Relaxed point defects in Al2Si2O7 (C2/c)

Each is one defect in a periodic cell, named by the atoms that it adds and removes. Nearby atoms may have rearranged, and its site needn't be the most stable one. Unless it was free, the lattice is the bulk crystal's, which may come from another functional.

One interstitial Cu atom (Al16CuO56Si16, charge +3, atomic moments summing to 1.9 μB), loosely relaxed in r2SCAN:
89
Lattice="-0.0106 -3.828 -8.7464 -6.9103 -7.656 0.0002 -10.3654 3.828 0.0003" pbc="T T T"
Al -4.724 -7.029 -8.605
Al -8.226 -3.25 -8.581
Al -11.664 -7.076 -8.461
O -5.876 -8.126 -7.964
O -13.421 -3.063 -7.887
O -6.519 -3.043 -7.947
O -12.869 -8.118 -7.784
O -9.989 -7.007 -7.752
O -16.731 -6.889 -7.835
O -9.24 -4.445 -7.828
O -2.189 -4.368 -7.727
O -5.405 -5.543 -7.583
O -8.916 -1.776 -7.61
O -12.242 -5.519 -7.514
O -8.914 -9.367 -7.419
Si -16.076 -5.589 -7.074
Si -5.931 -1.83 -6.984
Si -9.263 -5.769 -6.931
Si -12.716 -1.965 -6.912
O -14.614 -5.983 -6.569
Cu -0.863 -3.197 -6.584
O -11.229 -2.486 -6.574
O -4.43 -2.266 -6.585
O -7.763 -6.232 -6.526
Si -6.26 -5.729 -6.173
Si -9.742 -1.988 -6.214
Si -13.115 -5.616 -6.12
Si -2.978 -1.823 -6.073
O -6.673 -9.332 -5.729
O -6.772 -1.723 -5.564
O -10.142 -5.577 -5.531
O -3.187 -5.557 -5.535
O -9.888 -0.541 -5.44
O -5.543 -6.943 -5.307
O -6.254 -4.367 -5.347
O -2.251 -3.088 -5.323
O -12.565 -6.873 -5.189
O -13.074 -4.291 -5.248
O -9.048 -3.079 -5.221
O -9.814 -8.215 -5.133
Al -7.339 -3.271 -4.566
Al -10.876 -7.009 -4.529
Al -14.248 -3.209 -4.546
Al -6.474 -8.249 -4.272
Al -9.894 -4.425 -4.159
Al -2.911 -4.359 -4.168
Al -6.535 -0.546 -4.198
Al -9.866 0.04 -3.743
O -7.94 0.511 -3.554
O -15.121 -4.562 -3.518
O -8.216 -4.561 -3.495
O -11.609 -0.783 -3.462
O -7.483 -7.131 -3.388
O -3.889 -3.142 -3.376
O -4.876 -0.628 -3.393
O -10.978 -3.367 -3.312
O -7.152 -2.051 -3.212
O -14.045 -2.006 -3.191
O -10.502 1.674 -3.239
O -10.569 -5.906 -3.142
Si -14.547 -5.785 -2.604
Si -7.532 -5.751 -2.584
Si -4.081 -1.809 -2.574
Si -11.062 -2.01 -2.534
O -9.506 -1.294 -2.404
O -12.984 -5.71 -2.163
O -6.069 -5.207 -2.151
O -2.556 -1.244 -2.026
Si -11.372 1.864 -1.855
Si -4.562 -5.713 -1.791
Si -8.006 -1.883 -1.819
Si -11.414 -5.782 -1.744
O -8.521 -5.938 -1.222
O -4.918 -1.992 -1.178
O -8.512 1.737 -1.223
O -11.808 -2.086 -1.103
O -14.952 -3.282 -1.022
O -8.226 -3.207 -1.005
O -7.281 -0.674 -0.971
O -11.477 0.524 -1.037
O -3.824 -4.541 -0.89
O -0.461 -0.73 -0.943
O -10.833 -4.58 -0.809
O -4.176 0.513 -0.816
Al -2.209 0.094 -0.671
Al -16.071 -4.352 -0.216
Al -12.52 -0.579 -0.178
Al -5.603 -0.529 -0.178
Al -9.09 -4.453 -0.137

One interstitial Cu atom (Al16CuO56Si16, charge -1), loosely relaxed in r2SCAN:
89
Lattice="-0.0106 -3.828 -8.7464 -6.9103 -7.656 0.0002 -10.3654 3.828 0.0003" pbc="T T T"
Al -8.22 -10.929 -8.591
Al -11.792 -7.101 -8.645
Al -8.258 -3.338 -8.573
Al -4.71 -7.059 -8.511
O -12.943 -8.217 -7.937
O -10.194 -7.011 -7.889
O -16.898 -6.926 -7.898
O -9.314 -4.5 -7.854
O -6.566 -3.133 -7.906
O -2.308 -4.462 -7.799
O -13.419 -3.165 -7.844
O -5.822 -8.197 -7.721
O -8.907 -9.448 -7.619
O -12.431 -5.62 -7.634
O -8.869 -1.785 -7.596
O -5.303 -5.502 -7.496
Cu -7.386 -7.117 -7.2
Si -5.908 -1.884 -7.066
Si -9.189 -5.911 -7.037
Si -12.665 -1.995 -6.97
Si -16.207 -5.8 -6.943
O -4.364 -2.239 -6.777
O -11.171 -2.527 -6.694
O -14.723 -6.29 -6.567
Si -13.204 -5.834 -6.201
Si -9.761 -1.917 -6.204
Si -2.88 -1.92 -6.232
Si -5.724 -5.316 -5.872
O -7.193 -4.704 -5.744
O -6.718 -9.398 -5.571
O -10.068 -5.646 -5.587
O -6.681 -1.839 -5.602
O -13.387 -1.948 -5.514
O -12.474 -7.059 -5.369
O -2.239 -3.153 -5.371
O -9.875 -0.522 -5.449
O -9.744 -8.292 -5.302
O -13.203 -4.547 -5.278
O -5.494 -6.853 -5.234
O -9.114 -3.036 -5.223
O -4.917 -4.232 -5.008
Al -7.413 -3.329 -4.655
Al -10.796 -7.094 -4.63
Al -10.959 0.56 -4.595
Al -14.181 -3.326 -4.517
Al -3.259 -4.371 -4.283
Al -6.498 -8.177 -4.226
Al -9.959 -4.412 -4.243
Al -6.452 -0.656 -4.212
O -11.771 -0.732 -3.566
O -7.533 -7.032 -3.451
O -15.21 -4.597 -3.502
O -11.064 -3.29 -3.464
O -4.793 -0.745 -3.484
O -7.527 0.522 -3.495
O -8.311 -4.509 -3.441
O -10.667 -5.911 -3.259
O -7.161 -2.118 -3.255
O -10.74 1.807 -3.263
O -14.094 -2.088 -3.182
O -3.687 -3.174 -3.093
Si -11.064 -1.901 -2.681
Si -14.504 -5.799 -2.63
Si -7.592 -5.703 -2.583
Si -4.016 -1.787 -2.472
O -13.023 -5.26 -2.256
O -9.545 -1.418 -2.304
O -6.091 -5.216 -2.169
O -2.598 -1.11 -2.04
Si -11.529 -5.751 -1.864
Si -8.062 -1.927 -1.873
Si -4.592 -5.733 -1.798
Si -1.154 -1.83 -1.819
O -8.455 -5.904 -1.193
O -11.895 -2.043 -1.244
O -8.432 1.693 -1.212
O -4.939 -2.038 -1.11
O -10.854 -4.563 -0.969
O -14.958 -3.276 -0.992
O -8.143 -3.275 -1.033
O -7.328 -0.765 -0.952
O -11.583 0.627 -1.02
O -4.647 0.566 -1.01
O -0.355 -0.703 -0.925
O -3.923 -4.583 -0.83
Al -12.563 -0.584 -0.25
Al -9.204 -4.393 -0.208
Al -5.666 -0.577 -0.187
Al -9.064 3.218 -0.221

One interstitial Cu atom (Al16CuO56Si16, atomic moments summing to 0.6 μB), loosely relaxed in r2SCAN:
89
Lattice="-0.0106 -3.828 -8.7464 -6.9103 -7.656 0.0002 -10.3654 3.828 0.0003" pbc="T T T"
Al -8.202 -10.895 -8.553
Al -11.68 -7.098 -8.561
Al -4.627 -7.064 -8.557
Al -8.231 -3.251 -8.556
Cu -7.14 -7.577 -7.886
O -12.737 -8.28 -7.84
O -16.878 -6.938 -7.828
O -10.043 -6.944 -7.778
O -2.275 -4.457 -7.799
O -9.313 -4.415 -7.844
O -6.569 -3.161 -7.8
O -13.359 -3.122 -7.843
O -9.05 -9.53 -7.601
O -5.358 -8.344 -7.601
O -12.41 -5.626 -7.593
O -8.909 -1.764 -7.578
O -5.411 -5.592 -7.544
Si -9.315 -5.728 -6.95
Si -5.856 -1.937 -6.95
Si -16.077 -5.895 -6.855
Si -12.678 -1.949 -6.929
O -7.769 -6.084 -6.48
O -11.214 -2.483 -6.497
O -4.39 -2.437 -6.481
O -14.647 -6.513 -6.428
Si -13.197 -5.82 -6.156
Si -9.729 -1.935 -6.151
Si -6.226 -5.665 -6.094
Si -2.882 -1.954 -6.149
O -6.709 -1.731 -5.556
O -6.632 -9.443 -5.519
O -10.127 -5.572 -5.524
O -3.208 -5.614 -5.544
O -9.729 -8.255 -5.305
O -12.413 -6.967 -5.285
O -13.281 -4.462 -5.336
O -8.992 -3.125 -5.291
O -2.139 -3.136 -5.28
O -9.789 -0.584 -5.316
O -5.591 -6.918 -5.249
O -6.181 -4.335 -5.244
Al -14.274 -3.264 -4.562
Al -10.766 -7.079 -4.543
Al -7.334 -3.225 -4.55
Al -10.842 0.567 -4.54
Al -6.475 -8.223 -4.163
Al -9.894 -4.383 -4.162
Al -3.051 -4.392 -4.186
Al -6.44 -0.542 -4.201
O -8.208 -4.542 -3.508
O -11.762 -0.681 -3.458
O -7.523 -7.06 -3.423
O -15.174 -4.511 -3.444
O -10.914 -3.189 -3.418
O -4.077 -3.214 -3.424
O -4.777 -0.681 -3.445
O -7.48 0.62 -3.43
O -10.596 -5.869 -3.182
O -14.091 -2.053 -3.209
O -7.152 -1.996 -3.226
O -10.625 1.781 -3.197
Si -14.431 -5.697 -2.58
Si -7.539 -5.716 -2.571
Si -4.074 -1.878 -2.567
Si -10.98 -1.834 -2.591
O -9.528 -1.154 -2.312
O -12.944 -5.173 -2.212
O -2.584 -1.387 -2.156
O -6.05 -5.221 -2.138
Si -8.09 -1.777 -1.892
Si -11.469 -5.703 -1.783
Si -4.539 -5.702 -1.782
Si -1.083 -1.873 -1.775
O -8.422 -5.897 -1.192
O -8.337 -3.174 -1.214
O -11.785 -2.031 -1.161
O -8.362 1.792 -1.165
O -4.918 -2.039 -1.147
O -3.785 -4.489 -0.959
O -10.772 -4.523 -0.89
O -14.898 -3.202 -0.904
O -7.324 -0.704 -0.905
O -0.355 -0.667 -0.923
O -11.435 0.616 -0.923
O -4.624 0.611 -0.932
Al -15.968 -4.382 -0.194
Al -9.093 -4.393 -0.185
Al -12.485 -0.566 -0.194
Al -5.651 -0.573 -0.187

One interstitial Cu atom (Al16CuO56Si16, charge +2, atomic moments summing to 1 μB), relaxed in r2SCAN:
89
Lattice="-0.0106 -3.828 -8.7464 -6.9103 -7.656 0.0002 -10.3654 3.828 0.0003" pbc="T T T"
Al -11.674 -7.085 -8.579
Al -1.29 -3.313 -8.614
Al -8.191 -3.244 -8.585
Al -4.793 -7.086 -8.53
O -16.898 -6.972 -7.855
O -9.959 -6.949 -7.867
O -9.304 -4.365 -7.862
O -12.715 -8.249 -7.83
O -2.372 -4.401 -7.795
O -13.483 -3.137 -7.809
O -6.535 -3.139 -7.829
O -5.971 -8.231 -7.676
O -8.893 -9.435 -7.592
O -12.296 -5.589 -7.565
O -5.438 -5.59 -7.562
O -8.879 -1.769 -7.589
Si -9.348 -5.679 -7.014
Si -12.744 -1.934 -6.952
Si -5.87 -1.915 -6.96
Si -16.128 -5.869 -6.944
Cu -7.761 -8.013 -6.57
O -14.63 -6.255 -6.596
O -7.774 -6.134 -6.573
O -11.242 -2.412 -6.574
O -4.374 -2.409 -6.514
Si -13.131 -5.767 -6.154
Si -2.871 -2.032 -6.185
Si -9.744 -1.924 -6.186
Si -6.209 -5.666 -6.115
O -10.108 -5.604 -5.564
O -6.714 -1.743 -5.557
O -6.663 -9.429 -5.544
O -3.226 -5.603 -5.534
O -9.561 -8.231 -5.446
O -9.747 -0.557 -5.358
O -12.415 -6.984 -5.312
O -5.589 -6.933 -5.263
O -13.197 -4.442 -5.287
O -6.276 -4.353 -5.263
O -9.045 -3.122 -5.294
O -2.121 -3.149 -5.275
Al -10.743 -7.107 -4.585
Al -14.239 -3.266 -4.547
Al -7.385 -3.216 -4.548
Al -10.818 0.517 -4.521
Al -9.944 -4.388 -4.192
Al -6.432 -0.575 -4.193
Al -6.43 -8.239 -4.082
Al -3.013 -4.436 -4.146
O -7.573 -7.069 -3.494
O -8.269 -4.512 -3.46
O -11.697 -0.714 -3.453
O -4.721 -0.744 -3.537
O -7.495 0.597 -3.48
O -15.142 -4.524 -3.45
O -4.042 -3.274 -3.382
O -11.013 -3.249 -3.443
O -10.595 -5.902 -3.226
O -14.058 -2.073 -3.175
O -7.127 -2.048 -3.187
O -10.606 1.752 -3.199
Si -14.426 -5.74 -2.595
Si -7.561 -5.733 -2.614
Si -11.004 -1.922 -2.57
Si -4.069 -1.913 -2.566
O -6.063 -5.286 -2.198
O -12.947 -5.229 -2.201
O -9.499 -1.461 -2.168
O -2.581 -1.382 -2.195
Si -4.567 -5.751 -1.78
Si -11.461 -5.734 -1.824
Si -7.987 -1.905 -1.783
Si -1.108 -1.918 -1.791
O -8.412 -5.91 -1.197
O -11.883 -2.058 -1.177
O -4.934 -2.055 -1.16
O -8.389 1.753 -1.203
O -10.767 -4.517 -0.95
O -4.554 0.591 -0.954
O -14.924 -3.261 -0.926
O -7.969 -3.249 -0.908
O -7.289 -0.699 -0.91
O -0.374 -0.714 -0.937
O -11.521 0.582 -0.931
O -3.926 -4.563 -0.823
Al -9.114 -4.412 -0.309
Al -12.569 -0.577 -0.176
Al -5.615 -0.558 -0.201
Al -9.065 3.22 -0.22

One interstitial Zn atom (Al16O56Si16Zn, charge +2), loosely relaxed in r2SCAN:
89
Lattice="-0.0106 -3.828 -8.7464 -6.9103 -7.656 0.0002 -10.3654 3.828 0.0003" pbc="T T T"
Al -11.69 -7.086 -8.572
Al -1.281 -3.307 -8.612
Al -8.201 -3.249 -8.577
Al -4.75 -7.091 -8.545
O -9.971 -6.955 -7.856
O -9.308 -4.376 -7.852
O -12.722 -8.258 -7.824
O -16.898 -6.982 -7.846
O -2.366 -4.389 -7.8
O -6.547 -3.15 -7.818
O -13.451 -3.124 -7.825
O -5.846 -8.286 -7.726
O -8.878 -9.387 -7.571
O -12.307 -5.592 -7.566
O -5.445 -5.604 -7.562
O -8.88 -1.768 -7.588
Si -9.36 -5.687 -6.997
Si -12.737 -1.919 -6.954
Si -5.863 -1.927 -6.958
Si -16.083 -5.899 -6.947
Zn -7.66 -8.037 -6.744
O -14.614 -6.336 -6.562
O -7.782 -6.157 -6.563
O -11.239 -2.394 -6.561
O -4.362 -2.436 -6.552
Si -2.886 -2.001 -6.153
Si -9.738 -1.913 -6.18
Si -13.131 -5.78 -6.149
Si -6.217 -5.663 -6.116
O -6.66 -9.396 -5.573
O -10.119 -5.596 -5.552
O -3.233 -5.598 -5.544
O -6.695 -1.751 -5.545
O -9.648 -8.246 -5.382
O -9.737 -0.539 -5.36
O -12.418 -6.979 -5.291
O -5.601 -6.939 -5.277
O -13.225 -4.441 -5.309
O -6.282 -4.36 -5.254
O -9.042 -3.112 -5.285
O -2.116 -3.148 -5.29
Al -10.76 -7.11 -4.558
Al -14.251 -3.262 -4.557
Al -7.383 -3.213 -4.54
Al -10.826 0.525 -4.531
Al -9.946 -4.385 -4.186
Al -3.02 -4.428 -4.156
Al -6.442 -0.573 -4.182
Al -6.44 -8.232 -4.088
O -7.566 -7.055 -3.485
O -11.026 -3.248 -3.45
O -11.701 -0.711 -3.456
O -4.755 -0.721 -3.484
O -7.528 0.591 -3.485
O -15.153 -4.519 -3.449
O -8.273 -4.503 -3.445
O -4.052 -3.251 -3.417
O -10.592 -5.899 -3.21
O -14.071 -2.068 -3.188
O -7.131 -2.055 -3.174
O -10.611 1.761 -3.214
Si -14.442 -5.745 -2.603
Si -7.557 -5.724 -2.604
Si -11.009 -1.923 -2.574
Si -4.077 -1.911 -2.566
O -6.063 -5.272 -2.176
O -12.958 -5.246 -2.218
O -9.501 -1.479 -2.166
O -2.585 -1.397 -2.185
Si -11.476 -5.741 -1.822
Si -4.558 -5.739 -1.78
Si -7.99 -1.912 -1.772
Si -1.102 -1.915 -1.796
O -8.421 -5.904 -1.189
O -11.876 -2.058 -1.174
O -4.936 -2.06 -1.158
O -8.392 1.754 -1.201
O -10.792 -4.512 -0.954
O -3.877 -4.542 -0.869
O -7.973 -3.251 -0.877
O -14.92 -3.242 -0.91
O -7.295 -0.701 -0.905
O -0.37 -0.704 -0.948
O -11.48 0.584 -0.935
O -4.563 0.598 -0.934
Al -9.148 -4.412 -0.329
Al -12.54 -0.569 -0.185
Al -5.62 -0.565 -0.195
Al -9.061 3.22 -0.225

One interstitial Zn atom (Al16O56Si16Zn), loosely relaxed in r2SCAN:
89
Lattice="-0.0106 -3.828 -8.7464 -6.9103 -7.656 0.0002 -10.3654 3.828 0.0003" pbc="T T T"
Al -8.165 -10.93 -8.537
Al -11.644 -7.094 -8.513
Al -4.591 -7.104 -8.48
Al -8.214 -3.217 -8.504
O -9.93 -6.933 -7.887
O -5.761 -8.21 -7.766
O -16.89 -6.915 -7.766
O -9.265 -4.386 -7.774
O -2.291 -4.429 -7.751
O -13.332 -3.138 -7.764
O -6.55 -3.145 -7.793
O -12.629 -8.291 -7.734
O -8.902 -9.461 -7.626
O -12.308 -5.63 -7.518
O -5.345 -5.595 -7.544
O -8.854 -1.721 -7.514
Si -9.24 -5.754 -6.965
Si -16.175 -5.719 -6.868
Si -5.766 -1.994 -6.918
Si -12.667 -1.929 -6.875
O -7.729 -6.235 -6.634
O -4.309 -2.65 -6.641
O -14.674 -6.209 -6.47
O -11.176 -2.401 -6.459
Si -6.243 -5.774 -6.167
Si -2.864 -2.032 -6.229
Si -13.16 -5.738 -6.098
Si -9.692 -1.877 -6.093
O -6.684 -9.363 -5.477
O -9.983 -8.305 -5.521
O -10.056 -5.606 -5.533
O -3.192 -5.597 -5.498
O -6.563 -1.795 -5.478
O -5.581 -6.967 -5.268
O -13.152 -4.374 -5.278
O -6.27 -4.438 -5.303
O -2.104 -3.122 -5.263
O -12.447 -6.916 -5.194
O -8.971 -3.096 -5.235
O -9.724 -0.548 -5.222
Al -7.308 -3.284 -4.554
Al -10.693 -7.097 -4.531
Al -14.277 -3.268 -4.511
Al -10.803 0.64 -4.52
Al -9.912 -4.38 -4.187
Al -3.031 -4.405 -4.133
Al -6.366 -0.557 -4.149
Al -6.541 -8.086 -4.041
O -8.248 -7.301 -3.785
O -15.13 -4.626 -3.514
O -8.206 -4.626 -3.472
O -4.089 -3.196 -3.454
O -10.929 -3.201 -3.42
O -11.726 -0.662 -3.406
O -4.713 -0.677 -3.385
O -7.476 0.487 -3.303
O -10.601 -5.853 -3.182
O -14.133 -2.018 -3.177
O -7.108 -2.108 -3.145
O -10.587 1.793 -3.113
Si -7.808 -6.104 -2.801
O -6.228 -6.525 -2.742
Si -14.443 -5.751 -2.564
Si -11.004 -1.869 -2.56
Si -4.045 -1.909 -2.527
O -12.955 -5.229 -2.175
O -9.508 -1.333 -2.189
O -2.569 -1.516 -2.02
Si -11.474 -5.732 -1.783
Si -4.738 -5.691 -1.8
Si -8.033 -1.792 -1.81
Si -11.405 1.876 -1.686
Zn -6.369 -4.055 -1.579
O -8.39 -5.941 -1.234
O -11.79 -2.079 -1.133
O -4.96 -2.096 -1.14
O -8.366 1.798 -1.13
O -8.036 -3.228 -1.001
O -10.758 -4.541 -0.904
O -3.731 -4.512 -0.875
O -7.296 -0.708 -0.85
O -0.354 -0.707 -0.851
O -4.575 0.582 -0.924
O -14.907 -3.144 -0.821
O -11.341 0.544 -0.83
Al -9.115 -4.429 -0.211
Al -12.468 -0.608 -0.152
Al -15.943 -4.343 -0.143
Al -5.614 -0.57 -0.136

One interstitial Zn atom (Al16O56Si16Zn, charge -2), loosely relaxed in r2SCAN:
89
Lattice="-0.0106 -3.828 -8.7464 -6.9103 -7.656 0.0002 -10.3654 3.828 0.0003" pbc="T T T"
Al -8.181 -10.895 -8.566
Al -11.564 -7.121 -8.484
Al -4.528 -7.077 -8.48
Al -8.228 -3.221 -8.511
O -16.842 -6.867 -7.819
O -9.871 -6.893 -7.846
O -6.571 -3.168 -7.809
O -13.269 -3.114 -7.762
O -8.904 -9.476 -7.665
O -12.612 -8.303 -7.713
O -2.203 -4.432 -7.697
O -9.264 -4.347 -7.715
O -5.487 -8.264 -7.635
O -12.302 -5.654 -7.504
O -5.343 -5.598 -7.538
O -8.841 -1.704 -7.53
Si -9.222 -5.724 -6.921
Si -5.737 -2.032 -6.935
Si -16.085 -5.789 -6.818
Si -12.609 -1.937 -6.845
O -4.305 -2.767 -6.729
O -7.707 -6.189 -6.555
O -11.135 -2.472 -6.452
O -14.622 -6.363 -6.38
Si -2.881 -2.073 -6.308
Si -13.113 -5.801 -6.061
Si -6.2 -5.763 -6.135
Si -9.667 -1.888 -6.106
O -10.171 -8.358 -5.664
O -6.637 -9.396 -5.462
O -10.066 -5.561 -5.522
O -3.142 -5.612 -5.47
O -6.491 -1.823 -5.475
O -5.529 -6.981 -5.28
O -13.166 -4.403 -5.295
O -6.207 -4.438 -5.259
O -9.778 -0.518 -5.321
O -12.359 -6.93 -5.162
O -8.921 -3.061 -5.223
O -2.124 -3.094 -5.24
Al -10.499 -7.14 -4.473
Al -14.241 -3.271 -4.487
Al -7.28 -3.314 -4.493
Al -10.829 0.594 -4.465
Al -9.948 -4.334 -4.167
Al -6.245 -0.576 -4.152
Al -6.451 -8.162 -4.069
Al -3.019 -4.42 -4.092
O -8.76 -7.313 -3.871
O -15.076 -4.652 -3.512
O -8.249 -4.684 -3.523
O -10.943 -3.074 -3.51
O -4.097 -3.239 -3.405
O -4.613 -0.709 -3.372
O -11.75 -0.647 -3.36
O -10.704 -5.757 -3.183
O -7.109 -2.059 -3.172
O -14.172 -2.027 -3.15
O -7.267 0.52 -3.238
O -10.618 1.843 -3.124
O -6.565 -6.777 -2.947
Si -8.068 -6.228 -2.894
O -9.481 -0.771 -2.582
Si -14.361 -5.722 -2.525
Si -4.021 -1.947 -2.49
Si -10.799 -1.816 -2.518
O -12.945 -5.087 -2.082
Si -8.194 -1.606 -2.013
O -2.545 -1.606 -1.935
Si -11.475 -5.691 -1.736
Si -4.636 -5.586 -1.679
Si -11.358 1.874 -1.651
O -9.134 -2.839 -1.586
O -8.615 -6.181 -1.344
O -4.927 -2.095 -1.112
O -11.635 -2.027 -1.09
O -8.344 1.792 -1.135
Zn -6.634 -4.46 -0.984
O -4.695 0.567 -0.981
O -14.83 -3.168 -0.863
O -13.965 -0.644 -0.864
O -10.744 -4.591 -0.791
O -7.386 -0.79 -0.838
O -11.224 0.565 -0.769
O -10.682 3.109 -0.815
Al -8.964 -4.228 -0.33
Al -15.913 -4.318 -0.159
Al -5.673 -0.62 -0.175
Al -12.351 -0.6 -0.115

One interstitial Zn atom (Al16O56Si16Zn, charge -4), loosely relaxed in r2SCAN:
89
Lattice="-0.0106 -3.828 -8.7464 -6.9103 -7.656 0.0002 -10.3654 3.828 0.0003" pbc="T T T"
Al -11.713 -7.09 -8.588
Al -8.27 -3.385 -8.567
Al -8.164 -10.883 -8.549
Al -4.907 -7.286 -8.455
O -6.594 -3.033 -8.012
O -12.943 -8.173 -7.941
O -16.809 -6.956 -7.886
O -9.38 -4.532 -7.907
O -13.484 -3.118 -7.927
O -2.14 -4.49 -7.769
O -10.193 -7.003 -7.727
Zn -7.148 -7.031 -7.725
O -8.963 -9.537 -7.589
O -12.551 -5.649 -7.619
O -8.978 -1.85 -7.591
O -4.912 -4.906 -7.356
O -15.213 -4.839 -7.271
Si -5.931 -1.854 -7.099
Si -9.075 -5.875 -6.992
Si -12.752 -2.015 -6.985
Si -16.028 -6.082 -6.737
O -4.413 -2.181 -6.705
O -11.285 -2.652 -6.595
Si -13.32 -5.911 -6.182
Si -5.995 -5.5 -6.216
Si -9.855 -2.005 -6.18
Si -2.912 -1.907 -6.216
O -14.699 -6.855 -6.149
O -7.436 -4.648 -6.042
O -6.74 -9.497 -5.556
O -6.677 -1.832 -5.635
O -3.165 -5.76 -5.54
O -9.958 -5.626 -5.524
O -10.071 -0.571 -5.507
O -9.68 -8.284 -5.274
O -12.386 -7.032 -5.35
O -13.296 -4.61 -5.254
O -2.397 -3.183 -5.327
O -5.595 -6.897 -5.171
O -9.08 -3.003 -5.175
O -5.413 -4.353 -4.905
Al -7.164 -3.459 -4.718
Al -10.737 -7.058 -4.61
Al -14.291 -3.353 -4.579
Al -11.107 0.492 -4.567
Al -3.594 -4.391 -4.361
Al -6.415 -0.641 -4.26
Al -6.522 -8.235 -4.241
Al -9.845 -4.366 -4.183
O -15.241 -4.655 -3.476
O -8.151 -4.599 -3.534
O -11.89 -0.753 -3.524
O -4.761 -0.727 -3.492
O -7.591 -7.141 -3.419
O -10.956 -3.243 -3.388
O -7.394 0.517 -3.386
O -7.142 -2.093 -3.302
O -10.778 1.749 -3.26
O -10.62 -5.855 -3.221
O -3.899 -3.187 -3.164
O -14.158 -2.137 -3.224
Si -11.026 -1.82 -2.658
Si -14.449 -5.782 -2.585
Si -7.574 -5.786 -2.583
O -9.554 -1.074 -2.497
Si -4.071 -1.808 -2.45
O -12.987 -5.182 -2.219
O -6.083 -5.351 -2.136
O -2.61 -1.198 -2.063
Si -8.15 -1.806 -2.016
Si -4.577 -5.814 -1.798
Si -11.484 -5.695 -1.814
Si -1.154 -1.853 -1.804
O -8.715 -3.146 -1.436
O -8.434 -5.918 -1.193
O -11.787 -2.006 -1.182
O -8.414 1.674 -1.193
O -4.917 -2.037 -1.068
O -4.655 0.563 -1.075
O -14.909 -3.355 -0.989
O -0.336 -0.703 -0.952
O -11.571 0.622 -0.977
O -3.906 -4.622 -0.92
O -7.344 -0.833 -0.923
O -10.819 -4.589 -0.838
Al -12.608 -0.575 -0.217
Al -5.593 -0.582 -0.155
Al -9.064 3.174 -0.212
Al -8.992 -4.271 -0.107

One interstitial Zn atom (Al16O56Si16Zn, charge -3, atomic moments summing to 0.5 μB), loosely relaxed in r2SCAN:
89
Lattice="-0.0106 -3.828 -8.7464 -6.9103 -7.656 0.0002 -10.3654 3.828 0.0003" pbc="T T T"
Al -8.178 -10.888 -8.601
Al -4.662 -7.111 -8.581
Al -11.561 -7.112 -8.489
Al -8.21 -3.223 -8.517
O -16.838 -6.917 -7.775
O -9.879 -6.904 -7.826
O -9.263 -4.357 -7.755
O -6.578 -3.171 -7.781
O -13.336 -3.115 -7.796
O -8.928 -9.504 -7.667
O -12.592 -8.316 -7.72
O -2.198 -4.442 -7.725
O -5.372 -8.333 -7.514
O -12.337 -5.659 -7.517
O -5.368 -5.586 -7.529
O -8.843 -1.723 -7.525
Si -9.23 -5.717 -6.929
Si -12.647 -1.955 -6.886
Si -5.739 -2.036 -6.925
Si -16.057 -5.86 -6.777
O -4.32 -2.792 -6.702
O -7.724 -6.181 -6.544
O -11.161 -2.491 -6.479
O -14.611 -6.481 -6.323
Si -2.891 -2.096 -6.307
Si -13.129 -5.822 -6.067
Si -6.212 -5.759 -6.133
Si -9.691 -1.915 -6.116
O -10.174 -8.372 -5.679
O -3.139 -5.617 -5.476
O -10.089 -5.529 -5.546
O -6.498 -1.819 -5.471
O -6.628 -9.434 -5.438
O -5.545 -6.973 -5.268
O -13.195 -4.421 -5.307
O -9.803 -0.56 -5.302
O -12.343 -6.938 -5.187
O -6.222 -4.439 -5.242
O -8.924 -3.081 -5.236
O -2.124 -3.11 -5.24
Al -10.504 -7.125 -4.501
Al -14.251 -3.263 -4.502
Al -7.289 -3.316 -4.472
Al -10.836 0.582 -4.462
Al -9.942 -4.336 -4.163
Al -6.235 -0.565 -4.155
Al -6.425 -8.179 -4.071
Al -3.035 -4.425 -4.078
O -8.797 -7.263 -3.921
O -8.26 -4.686 -3.496
O -15.066 -4.634 -3.511
O -10.898 -3.05 -3.486
O -4.085 -3.207 -3.401
O -4.598 -0.679 -3.393
O -11.757 -0.641 -3.35
O -7.24 0.557 -3.255
O -10.747 -5.723 -3.217
O -14.199 -2.023 -3.162
O -7.11 -2.038 -3.177
O -10.551 1.812 -3.118
O -6.614 -6.829 -2.947
Si -8.106 -6.25 -2.871
O -9.467 -0.769 -2.557
Si -14.339 -5.694 -2.524
Si -3.961 -1.893 -2.513
Si -10.8 -1.786 -2.506
O -12.939 -5.015 -2.103
O -2.455 -1.577 -2.052
Si -8.169 -1.607 -1.987
Si -11.475 -5.641 -1.753
Si -4.676 -5.586 -1.662
Si -11.313 1.872 -1.658
O -9.093 -2.836 -1.534
O -8.776 -6.348 -1.389
O -11.617 -2.007 -1.079
O -4.755 -1.919 -1.096
O -8.312 1.8 -1.13
O -4.754 0.654 -0.966
Zn -6.619 -4.399 -0.89
O -13.96 -0.658 -0.918
O -10.733 -4.554 -0.809
O -14.803 -3.173 -0.842
O -7.353 -0.756 -0.848
O -11.244 0.567 -0.763
O -10.644 3.091 -0.802
Al -8.946 -4.245 -0.306
Al -5.638 -0.603 -0.169
Al -15.897 -4.315 -0.141
Al -12.395 -0.583 -0.111
